Relaxed structures: P212121 GeF2(101) on R-3m CdCN2(01-12)

2 cells of GeF2(101) on 5 of CdCN2(01-12), with [010] along [01-1-1]; the film is strained by +3.6% and −2.9% in the plane and −0.6% along its normal. The learned potential PET-MAD placed the film on the substrate, for up to three pairs of terminations. DFT then relaxed up to 6 Å on each side of the interface, with the rest of the substrate held and the rest of the film rigid, and the same atoms of each slab alone.

The strained slab of P212121 GeF2(101) alone (80 F and 40 Ge atoms), relaxed in r2SCAN+rVV10:
120
Lattice="0 5.2726 0 -17.6643 0 0 0 0 32" pbc="T T F"
Ge -13.547 5.249 6.905
Ge -4.711 5.252 6.909
F -10.874 4.765 7.179
F -2.042 4.776 7.171
F -15.251 0.397 7.373
F -6.413 0.4 7.379
Ge -16.474 2.581 7.731
Ge -7.649 2.569 7.746
F -0.253 1.395 7.841
F -9.088 1.378 7.862
F -12.9 1.276 8.124
F -4.065 1.28 8.124
F -4.712 3.91 8.349
F -13.55 3.915 8.351
F -17.587 4.024 8.6
F -8.756 4.014 8.617
Ge -10.269 5.208 8.793
Ge -1.431 5.227 8.78
F -15.933 2.161 9.433
F -7.111 2.152 9.446
F -11.279 3.002 9.363
F -2.443 3.004 9.359
Ge -13.007 2.643 9.738
Ge -4.167 2.645 9.74
Ge -15.654 0.025 10.71
Ge -6.82 0.031 10.719
F -12.813 4.766 10.96
F -3.979 4.763 10.959
F -17.331 0.41 11.31
F -8.5 0.404 11.327
Ge -9.6 2.557 11.699
Ge -0.77 2.556 11.698
F -11.095 1.43 11.797
F -2.265 1.43 11.794
F -14.943 1.188 12.032
F -6.106 1.193 12.038
F -15.61 3.792 12.248
F -6.777 3.792 12.248
F -10.827 4.051 12.511
F -1.994 4.051 12.511
Ge -12.341 5.16 12.695
Ge -3.509 5.16 12.695
F -13.3 3.12 13.137
F -4.468 3.12 13.137
F -9.223 2.177 13.473
F -0.391 2.177 13.473
Ge -15.035 2.652 13.618
Ge -6.203 2.652 13.618
Ge -8.869 0.063 14.526
Ge -0.037 0.063 14.526
F -14.898 4.757 14.789
F -6.066 4.757 14.789
F -10.555 0.352 15.154
F -1.722 0.352 15.154
Ge -11.657 2.559 15.523
Ge -2.825 2.559 15.523
F -13.146 1.391 15.628
F -4.313 1.391 15.628
F -17.001 1.181 15.93
F -8.169 1.181 15.93
F -8.855 3.792 16.08
F -0.023 3.792 16.08
F -12.904 4.051 16.343
F -4.072 4.051 16.343
Ge -14.419 5.16 16.528
Ge -5.587 5.16 16.528
F -15.378 3.12 16.969
F -6.546 3.12 16.969
F -11.3 2.177 17.305
F -2.468 2.177 17.305
Ge -17.113 2.652 17.45
Ge -8.28 2.652 17.45
Ge -10.947 0.063 18.358
Ge -2.115 0.063 18.358
F -16.976 4.757 18.621
F -8.144 4.757 18.621
F -12.632 0.352 18.986
F -3.8 0.352 18.986
Ge -13.735 2.559 19.355
Ge -4.903 2.559 19.355
F -15.223 1.391 19.46
F -6.391 1.391 19.46
F -10.246 1.181 19.762
F -1.414 1.181 19.762
F -10.933 3.792 19.913
F -2.101 3.792 19.913
F -14.949 4.04 20.17
F -6.117 4.04 20.17
Ge -16.467 5.173 20.354
Ge -7.635 5.173 20.354
F -17.453 3.015 20.833
F -8.621 3.015 20.833
F -13.27 2.146 21.087
F -4.438 2.146 21.087
Ge -10.352 2.615 21.26
Ge -1.52 2.615 21.26
Ge -12.98 5.257 22.354
Ge -4.147 5.257 22.354
F -14.712 0.274 22.732
F -5.88 0.274 22.732
F -10.076 4.847 22.69
F -1.244 4.847 22.69
Ge -15.702 2.611 23.36
Ge -6.87 2.611 23.36
F -17.224 1.402 23.496
F -8.392 1.402 23.496
F -12.481 1.312 23.714
F -3.649 1.312 23.714
F -12.993 3.953 24.02
F -4.161 3.953 24.02
F -16.894 4.045 24.196
F -8.062 4.045 24.196
Ge -9.502 5.253 24.366
Ge -0.67 5.253 24.366
F -10.674 2.961 24.743
F -1.842 2.961 24.743
F -15.15 2.159 24.988
F -6.317 2.159 24.988
Ge -12.385 2.592 25.208
Ge -3.553 2.592 25.208
